Relaxed point defects in CaGd4O7 (P-1)

Each is one defect in a periodic cell, named by the atoms that it adds and removes. Nearby atoms may have rearranged, and its site needn't be the most stable one. Unless it was free, the lattice is the bulk crystal's, which may come from another functional.

One interstitial O atom (Ca4Gd16O29, net moment 14 μB), relaxed in r2SCAN with the lattice free:
49
Lattice="7.2234 0.052 0.0634 0.0729 9.1605 0.054 -5.1336 21.8264 10.9583" pbc="T T T"
O 2.766 8.111 0.073
O 6.376 8.152 0.106
Ca 0.924 3.229 0.687
Gd 4.54 3.228 0.712
O 0.986 5.737 1.128
O 4.5 5.685 1.126
Gd 0.924 8.425 1.389
Gd 4.575 8.434 1.416
O -0.863 12.473 2.138
O 2.831 12.504 2.103
Gd -0.741 14.612 2.918
Gd 2.861 14.583 2.937
O -0.879 7.696 3.017
O 2.768 7.714 3.052
O 4.593 9.989 3.059
O 0.871 9.928 3.165
Gd -0.901 10.991 3.823
Ca 2.737 10.985 3.762
O 1.052 14.869 4.25
O 4.65 14.894 4.289
Gd 1.083 17.186 4.691
Gd 4.561 17.255 4.748
O -0.672 12.642 5.385
O 2.939 12.586 5.464
O 2.726 18.415 5.617
O -0.615 18.382 5.813
O -1.905 19.111 5.807
Gd -2.504 13.794 6.26
Gd 1.106 13.79 6.284
O 1.094 16.141 6.74
O -2.532 16.151 6.715
Gd 3.067 20.05 7.2
Ca -0.612 20.17 7.396
O 1.308 21.13 7.902
O -2.494 21.144 7.958
O -0.625 23.327 8.016
Gd -0.717 16.455 8.07
Gd 2.856 16.46 8.096
O 3.003 23.41 8.089
O -0.707 18.544 8.948
O 2.998 18.575 8.928
Gd -2.448 22.672 9.61
Gd 1.216 22.665 9.627
O 1.137 25.325 9.909
O -2.35 25.363 9.923
Gd -2.408 27.814 10.33
Ca 1.207 27.837 10.347
O -4.247 22.919 10.956
O -0.63 22.953 10.965

One interstitial F atom (Ca8FGd32O56, net moment 27.1 μB), relaxed in r2SCAN with the lattice free:
97
Lattice="-7.2331 9.1183 0.0381 -7.2386 -9.1097 -0.0138 9.0373 -14.7403 10.8215" pbc="T T T"
Ca -6.356 3.232 0.623
Ca -6.305 -5.93 0.672
Gd -9.952 3.194 0.702
Gd -2.704 3.002 0.833
O -2.774 -3.471 1.029
O -9.99 -3.51 1.085
O -6.235 -3.365 1.083
O -6.305 5.733 1.108
Gd -6.344 -9.877 1.327
Gd -2.704 -0.719 1.315
Gd -9.937 -0.782 1.375
Gd -6.352 -0.751 1.359
O -4.464 -5.764 2.028
O -0.937 -5.785 2.026
O -4.56 3.354 2.016
O -8.086 -5.786 2.068
O -2.661 1.181 2.515
Gd -4.51 -3.652 2.808
Gd -0.914 -3.626 2.767
O -4.493 -10.558 2.919
Gd -11.787 -3.703 2.867
Gd -8.131 -3.702 2.879
O -8.159 -1.46 2.925
O -1.016 -1.376 2.92
O -2.675 -8.325 3.021
O -4.404 -1.35 3.012
O -6.372 -8.357 3.071
O -6.319 0.742 3.164
Ca -4.464 1.853 3.644
Gd -8.191 -7.347 3.732
Ca -4.53 -7.301 3.669
Gd -0.886 -7.32 3.701
O -2.719 -12.541 4.144
O 0.843 -3.406 4.14
O -6.293 -3.408 4.159
O -2.694 -3.432 4.174
Gd -6.286 -10.203 4.649
Gd -2.724 -10.196 4.634
Gd -6.359 -1.117 4.682
Gd -2.704 -1.118 4.764
O -8.115 -5.626 5.242
O -0.933 -5.758 5.32
O 2.624 -5.653 5.308
F -2.834 1.441 5.255
O -0.925 -8.987 5.423
O -4.532 -5.765 5.396
O -8.007 -9.114 5.469
O -4.502 -9 5.504
O 2.598 -9.449 5.847
Gd -2.738 -13.652 6.137
Gd 0.878 -13.665 6.138
Gd -2.716 -4.554 6.167
Gd 0.865 -4.537 6.15
O 0.759 -11.385 6.641
O -6.306 -11.326 6.675
O -2.754 -11.31 6.653
O -2.659 -2.235 6.687
Ca -0.975 -16.584 7.041
Gd 2.754 -7.455 7.011
Gd -4.57 -7.414 7.107
Ca -0.918 -7.422 7.124
O 0.868 -15.495 7.698
O 0.964 -6.419 7.707
O -2.766 -15.503 7.771
Gd 2.652 -10.966 7.803
O -2.778 -6.407 7.792
O -0.921 -4.203 7.819
O -4.505 -13.291 7.897
O -0.974 -13.307 7.867
O 2.69 -13.236 7.851
Gd -4.548 -11.07 8.023
Gd 6.361 -11.076 8.045
Gd -0.953 -11.049 8.027
O -0.964 -18.073 8.756
O -4.521 -8.926 8.798
O -0.977 -8.944 8.782
O 2.769 -8.915 8.777
Gd 4.449 -13.931 9.419
Gd 0.946 -4.896 9.449
Gd -2.737 -13.998 9.467
Gd 0.891 -13.97 9.456
O 0.866 -20.462 9.709
O 0.781 -11.299 9.728
O 4.6 -11.285 9.762
O -2.677 -11.241 9.781
Gd 4.494 -17.896 10.125
Ca 0.898 -8.796 10.113
Ca 0.87 -17.959 10.173
Gd 4.538 -8.874 10.185
O 6.314 -13.695 10.622
O -2.705 -15.846 10.826
O 0.889 -15.798 10.828
O 4.49 -15.795 10.811
O 8.136 -15.803 10.809
O -4.512 -13.686 10.82
O -0.925 -13.658 10.827
O 2.681 -13.664 10.813

One interstitial B atom (BCa8Gd32O56, net moment 29 μB), relaxed in r2SCAN with the lattice free:
97
Lattice="-7.1779 9.2713 0.0455 -7.1488 -9.2362 -0.0314 8.9824 -14.9692 10.7974" pbc="T T T"
O -4.463 -1.077 0.033
O -6.246 1.082 0.011
O -2.676 1.085 0.041
O -6.276 -8.165 0.136
O -8.114 -1.035 0.062
Ca -6.271 -5.821 0.699
Ca -6.318 3.212 0.724
Gd -2.69 3.207 0.744
Gd -10.035 3.133 0.807
O -9.914 -3.616 1.074
O -2.731 -3.475 1.09
O -6.241 -3.374 1.103
O -6.216 5.741 1.144
Gd -6.266 -10.384 1.281
B -5.345 -8.141 1.285
Gd -2.655 -0.764 1.39
Gd -6.32 -0.73 1.381
Gd -10.008 -0.595 1.387
O -0.98 -5.9 2.061
O -8.085 -5.807 2.086
O -4.46 3.343 2.085
O -4.445 -5.638 2.192
O -6.185 -8.216 2.519
Gd -8.063 -3.643 2.824
Gd -11.625 -3.816 2.899
Gd -0.937 -3.78 2.853
Gd -4.488 -3.609 2.883
O -4.484 -10.783 2.965
O -0.831 -1.5 2.962
O -8.102 -1.417 2.995
O -4.413 -1.348 3.015
O -2.605 -8.399 3.087
O -6.285 0.801 3.119
O -2.559 0.846 3.074
Gd -7.938 -7.384 3.673
Ca -4.419 -7.332 3.665
Ca -4.433 1.826 3.743
Gd -0.841 -7.401 3.762
O -2.647 -12.724 4.169
O 0.874 -3.54 4.194
O -6.297 -3.399 4.219
O -2.664 -3.42 4.232
Gd -2.656 -10.337 4.636
Gd -6.196 -10.443 4.658
Gd -2.639 -1.056 4.697
Gd -6.249 -1.041 4.697
O -7.902 -9.06 5.343
O -8.027 -5.808 5.311
O -4.5 -9.072 5.398
O -4.465 -5.805 5.426
O -0.897 -5.786 5.356
O 2.695 -5.817 5.389
O -0.865 -9.089 5.462
O 2.756 -9.112 5.51
Gd -2.626 -13.843 6.174
Gd 0.912 -13.844 6.153
Gd -2.675 -4.57 6.223
Gd 0.901 -4.627 6.219
O -6.19 -11.482 6.648
O -2.685 -11.434 6.666
O 0.936 -11.441 6.65
O -2.636 -2.163 6.7
Ca -0.854 -16.807 7.072
Gd -4.47 -7.527 7.084
Gd 2.712 -7.527 7.134
Ca -0.884 -7.53 7.175
O -2.664 -15.705 7.697
O 0.961 -15.735 7.711
O -0.885 -13.47 7.83
O -2.722 -6.486 7.816
O 0.949 -6.452 7.763
O 2.755 -13.457 7.861
O -0.873 -4.246 7.935
O -4.413 -13.471 8.003
Gd -0.84 -11.199 8.025
Gd 2.706 -11.221 8.005
Gd 6.34 -11.247 8.024
Gd -4.437 -11.227 8.077
O -0.884 -18.356 8.715
O -0.928 -9.076 8.798
O 2.748 -9.08 8.78
O -4.425 -9.049 8.779
Gd 0.976 -14.209 9.437
Gd -2.637 -14.214 9.479
Gd 4.509 -14.192 9.458
Gd 0.925 -4.957 9.523
O 0.904 -20.745 9.728
O 0.905 -11.463 9.706
O 4.586 -11.474 9.763
O -2.636 -11.357 9.83
Gd 4.533 -18.153 10.134
Ca 0.907 -18.12 10.126
Gd 4.549 -9.053 10.155
Ca 0.878 -9.027 10.172
O -2.623 -16.18 10.636
O -0.771 -13.835 10.708
O 0.871 -6.835 10.809
